Relaxed point defects in Nb3B2 (P4/mbm)

Each is one defect in a periodic cell, named by the atoms that it adds and removes. Nearby atoms may have rearranged, and its site needn't be the most stable one. Unless it was free, the lattice is the bulk crystal's, which may come from another functional.

One interstitial O atom (B8Nb12O), relaxed in r2SCAN with the lattice free:
21
Lattice="0 0.0001 -6.7923 -6.2037 -0.0001 10.1885 0 6.2038 -10.1884" pbc="T T T"
Nb -0.003 6.199 -15.284
B -0.637 3.762 -11.919
Nb -0.003 6.199 -11.888
Nb -2.033 5.1 -10.19
B -0.637 3.762 -8.46
B -3.77 5.566 -8.46
Nb -1.056 1.972 -6.793
Nb -1.979 5.146 -6.793
Nb -3.105 3.098 -5.359
B -3.77 5.565 -5.127
Nb -1.102 2.025 -3.397
O -3.105 3.098 -3.397
Nb -5.108 4.17 -3.397
B -2.44 0.63 -1.668
Nb -3.105 3.098 -1.436
Nb -4.231 1.049 -0.001
Nb -5.154 4.223 -0.001
B -2.44 0.63 1.665
B -5.573 2.433 1.665
Nb -4.177 1.095 3.395
B -5.573 2.433 5.125
